Relaxed structures: amorphous Hf54Al25La14Si7 oxide

A learned potential made each cell by melting and quenching, and DFT then relaxed it at 0 K.

A cell of the glass, with its volume free (Al9Hf19La5O63Si2), relaxed in r2SCAN+rVV10:
98
Lattice="10.771 0 0 0 10.771 0 0 0 10.771" pbc="T T T"
La 7.403 7.67 0.142
Hf 5.24 10.583 0.152
Hf 3.818 3.46 0.27
O 5.577 4.567 0.27
Si 1.839 9.88 0.288
O 1.678 3.249 0.429
O 9.645 4.008 0.438
O 3.405 9.606 0.418
O 1.129 8.489 0.642
O 4.374 1.49 0.938
O 9.904 6.578 0.86
Hf 8.17 1.194 0.959
Hf 7.441 4.283 0.993
O 1.296 0.497 1.065
Hf 0.54 4.85 1.194
O 5.686 8.794 1.192
O 3 5.388 1.344
O 6.536 0.423 1.995
O 7.714 2.762 2.259
O 8.191 8.452 2.343
O 9.666 0.855 2.383
O 4.365 3.447 2.428
Si 0.507 0.812 2.487
O 7.512 5.607 2.535
Hf 9.351 6.862 2.805
O 0.898 2.314 2.949
Hf 5.055 1.599 3.002
O 10.477 5.018 3.024
Hf 6.486 9.326 3.066
Hf 3.622 5.134 3.217
O 1.101 10.473 3.482
O 0.138 7.592 3.694
O 4.838 10.433 3.707
La 9.33 3.059 3.943
O 2.846 6.974 3.859
O 5.916 7.524 3.858
Hf 1.659 8.718 4.128
Al 6.855 5.937 4.217
O 3.338 1.494 4.261
O 2.248 4.266 4.257
Al 1.955 2.539 4.386
O 6.136 2.277 4.599
O 5.145 5.28 4.594
O 8.444 6.7 4.701
O 7.484 10.104 4.738
O 3.356 9.078 5.233
Al 3.802 0.028 5.258
Hf 4.447 7.411 5.348
O 7.277 4.548 5.434
O 0.713 2.304 5.544
La 1.034 5.875 5.586
Al 5.735 3.606 5.82
O 8.821 1.923 5.914
O 0.846 8.602 5.933
Hf 7.053 0.856 6.047
O 9.953 4.512 5.962
La 8.582 8.512 6.174
O 5.122 0.392 6.335
O 4.082 3.295 6.525
O 3.39 6.284 6.568
O 5.923 7.857 6.558
Al 8.441 5.075 6.66
O 2.649 0.239 6.767
Hf 10.342 2.634 7.05
O 6.362 2.478 7.274
O 1.704 4.508 7.255
Al 3.575 4.736 7.456
O 7.95 6.563 7.474
O 7.862 10.442 7.486
Hf 1.308 9.729 7.615
O 5.56 5.083 7.712
Hf 4.131 1.464 7.854
Al 6.21 6.745 7.869
O 10.624 0.835 7.999
O 8.531 3.834 8.008
O 10.182 8.97 8.052
O 10.386 5.896 8.672
O 1.837 8.07 8.726
O 2.445 2.009 8.854
Hf 6.513 3.672 8.942
Al 1.316 4.864 8.926
O 0.098 3.445 9.01
O 4.761 0.035 9.072
Hf 9.066 10.429 9.078
O 3.179 4.87 9.248
O 4.806 2.763 9.371
Al 9.392 4.575 9.436
O 5.625 7.361 9.39
O 1.369 10.443 9.607
Hf 0.061 7.597 9.789
Hf 0.893 1.746 9.95
O 7.787 5.262 9.964
O 9.233 8.774 10.237
O 9.727 1.041 10.42
O 1.253 5.939 10.402
La 3.5 7.109 10.385
O 7.348 10.569 10.384
O 7.406 2.605 10.462

A cell of the glass, with its volume free (Al9Hf19La5O65Si3), relaxed in r2SCAN+rVV10:
101
Lattice="10.8439 0 0 0 10.8439 0 0 0 10.8439" pbc="T T T"
Si 1.911 9.771 0.026
O 10.022 1.459 0.181
O 7.328 6.6 0.302
Al 8.982 0.066 0.545
O 5.873 4.27 0.626
O 0.682 3.599 0.689
Hf 3.444 7.004 0.816
Al 5.645 0.149 0.856
O 10.155 7.099 0.88
O 7.368 0.707 0.981
O 8.541 9.138 1.123
O 8.749 4.13 1.276
Hf 7.173 2.75 1.367
O 2.802 5.146 1.418
O 1.219 9.533 1.449
O 5.188 1.842 1.716
Hf 4.168 3.632 1.663
O 5.223 6.606 1.691
La 0.987 1.265 1.867
O 9.92 10.776 2.139
Hf 10.356 8.687 2.158
Hf 7.266 5.924 2.263
La 0.233 5.321 2.354
O 5.444 10.068 2.427
O 3.255 7.996 2.511
O 2.886 2.81 3.064
O 6.456 4.154 3.066
O 7.137 7.697 3.121
O 7.723 1.956 3.224
O 0.809 7.506 3.208
Hf 5.172 8.097 3.226
La 7.824 10.393 3.318
O 8.957 5.582 3.477
O 0.146 2.539 3.661
O 2.159 10.697 3.664
O 9.474 8.786 3.948
La 4.326 0.599 4.118
Hf 2.22 8.762 4.122
Al 7.143 3.12 4.387
O 5.051 6.383 4.359
O 0.807 4.947 4.745
O 4.141 9.116 4.679
Hf 1.812 3.13 4.766
Al 9.952 1.885 4.973
O 9.468 0.228 5.116
O 6.462 10.81 5.178
O 8.702 3.154 5.356
Hf 9.369 5.204 5.384
O 2.709 6.902 5.543
O 5.926 2.867 5.62
O 3.524 4.466 5.607
Si 4.11 6.032 5.571
O 3.174 1.951 5.733
O 1.093 9.058 5.843
Hf 9.857 9.178 5.838
O 10.061 7.001 5.963
O 0.478 2.205 6.111
O 7.636 5.439 6.258
Al 4.353 3.058 6.361
Hf 1.101 6.148 6.584
O 7.818 8.957 6.608
Si 6.92 10.392 6.663
O 10.65 4.607 7.042
O 4.914 6.263 6.994
O 7.853 0.698 7.39
Al 0.253 3 7.646
Hf 7.267 6.883 7.596
O 5.6 10.299 7.555
O 10.509 10.303 7.587
Hf 1.538 9.382 7.829
La 7.165 3.084 7.874
O 0.666 7.508 7.975
O 4.64 2.767 8.063
O 2.38 5.458 8.117
O 3.312 8.235 8.204
Al 3.774 6.547 8.337
O 2.935 10.769 8.284
Al 9.3 0.454 8.395
O 9.714 2.261 8.464
O 1.612 2.9 8.778
O 6.86 5.277 8.783
O 6.12 7.978 8.817
O 8.791 7.395 8.895
Hf 4.691 9.548 9.111
Hf 3.33 1.669 9.255
O 10.64 5.006 9.638
O 8.72 10.28 9.72
Hf 10.702 7.024 9.771
O 0.84 9.159 9.796
O 4.409 6.123 9.947
O 7.716 2.81 10.148
O 4.783 0.61 10.156
Hf 1.894 4.517 10.154
Al 6.089 5.596 10.322
Hf 7.643 8.478 10.314
Hf 9.679 3.315 10.48
O 1.722 6.551 10.537
O 2.133 0.529 10.716
O 3.348 3.123 10.756
O 3.318 8.95 10.766
O 5.971 9.439 10.774

A cell of the glass, with its volume free (Al9Hf20La5O65Si2), relaxed in r2SCAN+rVV10:
101
Lattice="10.8684 0 0 0 10.8684 0 0 0 10.8684" pbc="T T T"
O 8.47 9.429 0.002
O 2.649 4.878 0.069
Si 10.045 9.153 0.068
O 5.355 5.213 0.264
La 1.135 6.62 0.283
O 5.776 9.142 0.314
O 8.921 1.325 0.448
Hf 6.011 7.129 0.629
O 8.308 6.363 0.68
La 8.905 4.043 0.919
Hf 10.776 1.245 1.152
O 3.185 9.193 1.293
O 10.312 8.591 1.597
La 7.236 10.717 1.626
Hf 3.327 0.412 1.695
Hf 3.738 4.604 1.708
O 3.335 2.57 1.944
O 4.015 6.676 1.932
O 5.292 0.857 2.094
O 1.345 0.131 2.177
O 10.612 5.858 2.21
O 10.231 2.747 2.427
O 6.771 7.293 2.465
Si 3.419 8.075 2.496
Hf 8.807 6.777 2.74
O 5.408 4.04 2.878
O 8.158 4.832 2.92
O 2.147 4.9 2.989
O 1.851 7.752 2.991
O 9.871 0.15 3.166
Hf 0.299 9.47 3.306
Hf 4.778 2.217 3.504
O 4.454 8.714 3.511
Al 0.876 6.259 3.55
O 7.248 9.321 3.686
O 3.501 0.607 3.824
O 7.669 1.192 3.977
Al 6.008 8.003 4.008
O 10.383 7.616 4.085
Hf 9.616 2.028 4.189
Al 1.739 3.763 4.336
Hf 6.753 4.753 4.374
O 5.427 6.247 4.437
O 0.741 2.269 4.731
O 3.231 2.941 4.822
O 8.103 6.544 4.768
Al 7.825 10.42 4.869
O 1.268 9.967 4.961
O 5.937 2.763 5.093
O 0.91 5.206 5.064
Hf 2.276 0.884 5.34
O 8.422 3.417 5.352
O 9.073 9.455 5.748
Al 7.291 1.799 5.833
O 5.765 8.331 5.846
O 6.487 0.112 6.017
O 9.039 1.042 5.984
Hf 9.319 7.454 6.137
O 3.516 10.187 6.233
O 2.929 7.339 6.278
Hf 4.837 6.549 6.396
O 6.43 4.952 6.469
Al 5.208 9.836 6.561
O 0.39 7.562 6.711
Hf 1.91 8.98 6.817
La 4.522 2.988 7.049
Al 9.64 10.607 7.005
O 3.418 5.038 7.074
Hf 1.468 5.74 7.05
O 2.718 1.595 7.152
Hf 8.159 4.178 7.32
O 0.479 10.571 7.305
O 9.425 5.749 7.418
O 7.045 2.372 7.589
O 1.04 3.989 7.926
O 8.471 8.101 7.916
O 5.174 6.579 8.279
O 5.323 9.56 8.336
O 8.648 10.764 8.433
O 9.379 2.985 8.633
O 2.47 9.386 8.716
O 1.905 6.458 8.872
La 1.627 0.817 9.013
O 4.695 3.789 9.133
O 7.504 4.95 9.107
Hf 7.212 9.387 9.192
Al 0.004 3.71 9.261
Hf 3.734 5.661 9.277
Hf 7.956 1.591 9.444
Hf 8.795 6.596 9.374
O 7.016 7.46 9.783
O 6.611 0.318 10.003
Al 6.156 4.179 9.969
O 10.373 7.904 9.951
Hf 4.044 9.336 10.004
O 10.318 5.156 10.121
O 3.964 7.387 10.384
O 0.495 2.469 10.518
O 3.363 0.37 10.554
O 7.066 2.944 10.712
O 0.092 10.466 10.683

A cell of the glass, with its volume free (Al9Hf19La5O65Si3), relaxed in r2SCAN+rVV10:
101
Lattice="10.8083 0 0 0 10.8083 0 0 0 10.8083" pbc="T T T"
Hf 10.431 4.076 0.091
O 6.782 9.386 0.128
O 8.407 4.535 0.198
Al 10.446 7.276 0.705
Al 10.736 0.915 0.954
O 6.406 1.232 1.152
Al 3.73 4.31 1.158
O 5.176 7.135 1.215
O 5.577 4.472 1.344
Hf 7.25 5.95 1.347
O 3.217 10.504 1.277
O 3.696 2.618 1.719
O 0.743 4.33 1.675
O 9.313 6.478 1.742
Al 2.029 8.901 1.683
O 9.186 0.401 1.764
O 0.884 7.47 1.99
O 0.969 1.619 2.207
O 3.093 5.677 2.15
La 5.959 9.785 2.211
Hf 5.725 2.657 2.365
Si 4.13 6.891 2.437
O 7.331 7.789 2.394
O 3.375 8.306 2.701
Hf 2.885 0.916 2.883
O 7.903 2.611 3.009
O 1.31 9.971 2.969
Si 8.582 1.076 3.117
Hf 0.986 5.589 3.14
O 7.734 5.258 3.247
O 4.943 1.027 3.387
Hf 8.86 7.423 3.629
Al 0.465 2.339 3.76
O 7.505 0.133 3.883
O 10.483 3.879 3.852
Al 8.748 3.976 3.902
O 4.772 6.747 3.886
O 4.805 3.678 3.954
O 9.84 1.335 4.129
O 9.964 9.049 4.224
O 2.15 2.304 4.449
O 10.386 6.34 4.409
O 5.459 9.256 4.381
Si 0.751 9.418 4.42
O 3.193 10.575 4.643
O 2.11 5.033 4.714
Al 3.305 3.702 4.934
O 1.672 8.184 5.022
Hf 3.805 8.4 5.016
La 6.114 5.338 5.087
Hf 5.502 0.264 5.269
O 7.725 7.284 5.273
O 8.18 4.145 5.534
O 0.745 10.582 5.595
O 6.685 1.849 6.096
La 9.018 10.695 6.056
O 4.18 1.543 6.353
O 4.239 4.12 6.423
O 4.25 7.027 6.377
O 6.839 9.963 6.519
Hf 2.458 0.453 6.553
Al 8.022 2.854 6.635
La 0.533 6.244 6.592
O 4.211 9.841 6.699
O 9.531 2.066 6.832
Hf 7.874 7.637 7.189
O 9.573 8.728 7.344
O 1.549 2.187 7.48
O 6.538 5.813 7.551
Hf 5.383 2.287 7.826
Hf 4.482 5.662 7.78
O 9.102 6.202 7.848
Al 5.565 9.851 7.911
O 2.309 5.243 8.059
O 7.262 3.232 8.197
O 1.121 7.628 8.329
O 1.825 10.299 8.25
O 6.455 8.383 8.366
O 9.717 0.197 8.601
O 6.133 0.625 8.59
Hf 10.586 2.048 8.565
O 9.817 3.927 8.827
Hf 2.678 3.363 8.942
O 4.723 3.872 8.913
Hf 0.054 9.315 8.94
Hf 7.993 4.977 8.979
O 3.609 1.507 9.128
O 4.115 6.83 9.363
O 4.471 9.553 9.42
Hf 2.123 6.609 9.767
O 1.1 2.908 9.995
Hf 2.901 10.608 10.008
Hf 5.64 7.966 10.142
O 7.06 6.473 10.164
La 7.789 0.523 10.295
O 0.261 6.006 10.425
O 2.858 4.729 10.526
O 9.952 8.587 10.504
O 0.852 10.761 10.616
O 9.784 2.016 10.696
O 2.222 8.438 10.742

A cell of the glass, with its volume free (Al9Hf20La5O65Si2), relaxed in r2SCAN+rVV10:
101
Lattice="10.8623 0 0 0 10.8623 0 0 0 10.8623" pbc="T T T"
O 10.331 10.145 0.305
O 3.08 6.757 0.452
Hf 9.136 3.168 0.582
Al 1.637 7.808 0.558
Al 8.671 10.525 0.643
O 3.924 1.227 0.669
La 8.609 7.095 0.901
O 6.149 7.406 1.08
O 1.255 1.007 1.239
O 5.892 3.111 1.242
O 10.823 3.901 1.223
O 8.599 1.27 1.315
O 5.948 0.021 1.56
O 0.249 7.297 1.575
O 2.132 9.158 1.623
Hf 3.902 10.177 1.625
Al 2.719 1.73 1.842
O 2.583 3.432 1.862
O 4.496 5.263 2.018
O 8.394 9.444 2.037
Si 5.499 4.064 2.476
O 8.61 3.421 2.597
Al 0.993 3.671 2.576
La 0.253 10.045 2.8
Hf 5.366 6.962 2.941
Al 8.538 1.721 2.985
O 4.875 9.015 2.977
O 6.622 5.169 3.13
O 9.525 6.274 3.129
Si 0.266 6.624 3.057
O 3.18 0.717 3.226
Hf 6.739 9.885 3.156
O 1.131 5.282 3.27
O 7.176 0.984 3.74
O 10.039 1.247 3.676
O 4.876 3.343 3.822
O 7.05 7.806 3.805
O 1.315 2.701 4.116
Hf 8.44 4.8 4.063
O 0.885 7.712 4.056
O 3.912 6.906 4.343
La 2.895 4.719 4.865
O 9.823 9.447 4.923
O 1.762 10.048 4.9
Al 10.551 2.194 5.098
O 7.408 3.315 5.115
O 9.98 3.929 5.147
Hf 2.5 1.041 5.218
O 7.069 9.956 5.269
Al 5.71 3.446 5.388
Hf 2.509 8.14 5.356
Hf 8.275 8.262 5.443
O 8.534 6.137 5.633
Hf 7.279 1.087 5.819
O 0.719 1.1 6.067
O 9.181 1.518 6.192
O 4.96 4.737 6.205
O 5.446 1.961 6.32
O 2.325 6.345 6.359
O 4.022 8.768 6.512
O 2.652 2.956 6.633
Hf 10.856 10.045 6.598
O 3.332 0.359 6.952
Hf 9.266 4.67 6.999
O 1.256 8.577 7.031
O 7.207 7.9 7.12
La 5.115 6.792 7.172
O 9.3 8.835 7.344
O 7.546 0.433 7.74
O 10.618 3.296 7.725
O 7.907 3.349 7.755
O 10.299 6.245 7.801
Hf 4.073 1.966 7.986
Al 1.496 3.353 8.029
Al 8.819 7.222 8.149
O 7.845 5.71 8.23
Hf 1.425 6.846 8.272
O 10.423 0.198 8.359
Hf 9.099 1.756 8.369
Hf 3.715 9.679 8.431
Hf 7.381 9.482 8.599
O 1.935 4.904 8.774
O 3.353 7.57 8.752
O 5.605 8.652 8.874
O 4.947 0.467 9.057
O 2.31 2.251 9.157
O 2.068 10.245 9.323
O 5.119 3.064 9.388
Hf 6.897 4.297 9.359
O 5.345 5.688 9.578
O 8.389 8.037 9.674
O 0.792 7.632 9.923
O 7.595 2.405 10.021
O 10.208 2.1 10.065
Hf 0.732 0.515 10.171
O 7.422 10.603 10.294
Hf 4.757 7.472 10.446
La 3.347 4.352 10.679
O 4.144 9.354 10.737
Hf 5.9 1.307 10.787
O 8.174 4.879 10.849

A cell of the glass, with its volume free (Al9Hf19La5O65Si3), relaxed in r2SCAN+rVV10:
101
Lattice="11.0113 0 0 0 11.0113 0 0 0 11.0113" pbc="T T T"
O 7.948 10.935 0.032
Hf 0.043 2.319 0.3
O 4.567 3.104 0.308
O 2.888 10.28 0.443
O 2.772 7.547 0.498
O 2.017 2.382 0.562
O 4.994 5.779 0.857
Hf 9.757 10.552 0.911
Al 6.509 0.124 0.994
Si 3.56 6.404 1.289
O 10.686 3.94 1.401
O 7.249 7.288 1.407
O 7.236 4.42 1.547
O 2.5 5.148 1.542
O 10.045 6.691 1.65
O 0.238 9.521 1.85
O 10.115 1.314 1.95
Hf 3.491 3.179 2.033
O 6.151 9.723 2.027
O 6.889 1.364 2.129
Hf 0.562 5.428 2.239
O 3.716 1.248 2.347
La 2.481 9.174 2.317
O 8.76 9.263 2.334
Si 7.278 8.61 2.38
Al 10.33 8.218 2.594
O 4.117 7.054 2.721
Hf 6.27 5.899 2.821
O 5.274 3.914 2.974
O 0.999 7.346 3.044
Hf 7.225 2.994 3.069
Al 10.302 1.629 3.701
O 7.095 7.809 3.817
O 2.952 3.923 3.893
O 0.866 2.185 4.147
O 7.599 4.939 4.141
O 8.951 2.729 4.184
O 0.39 5.065 4.214
O 9.846 7.991 4.254
O 3.631 9.093 4.308
La 4.489 0.34 4.443
O 5.17 5.856 4.629
Al 4.099 7.282 4.559
O 9.912 0.255 4.731
O 6.121 2.263 4.702
Hf 0.468 6.993 5.035
Hf 4.711 3.888 5.069
Al 8.356 7.839 5.283
Hf 1.594 3.485 5.387
O 2.527 7 5.376
O 1.056 9.036 5.51
O 3.426 2.194 5.714
Hf 8.896 4.429 5.662
O 6.101 9.989 5.738
La 7.755 0.708 5.873
O 9.469 6.436 6.027
Al 2.821 8.892 6.094
O 10.682 3.658 6.271
O 4.512 7.937 6.256
O 8.739 9.327 6.262
Hf 10.62 10.189 6.286
O 3.237 4.817 6.382
O 6.972 7.415 6.364
O 3.353 10.565 6.403
Si 5.902 8.662 6.64
O 0.809 0.743 6.913
O 8.41 2.805 6.946
O 0.764 6.201 6.938
O 5.481 3.597 6.98
Al 2.5 6.451 7.236
Hf 2.724 1.093 7.437
O 7.743 5.098 7.367
O 9.483 0.489 7.598
O 1.792 2.968 7.615
Hf 10.556 2.236 7.722
Al 7.032 3.536 7.813
O 2.48 8.196 7.762
O 6.69 0.581 8.015
Hf 10.26 6.988 8.02
O 10.757 8.891 8.063
Hf 3.714 4.068 8.197
O 6.059 8.605 8.282
Hf 6.735 6.562 8.357
O 4.145 2.011 8.848
O 2.757 5.621 8.779
O 8.451 7.519 8.791
La 8.267 9.928 8.895
O 5.343 5.182 9.022
O 2.412 0.197 9.201
Al 5.833 1.426 9.225
O 6.771 2.926 9.464
O 10.44 2.914 9.527
O 10.598 6.352 9.827
La 1.673 9.031 9.753
O 7.496 5.752 10.156
O 10.909 0.379 10.577
O 5.381 0.537 10.7
Hf 3.368 1.022 10.802
Hf 6.109 4.386 10.834
O 9.508 8.817 10.765
Hf 9.004 6.91 10.912
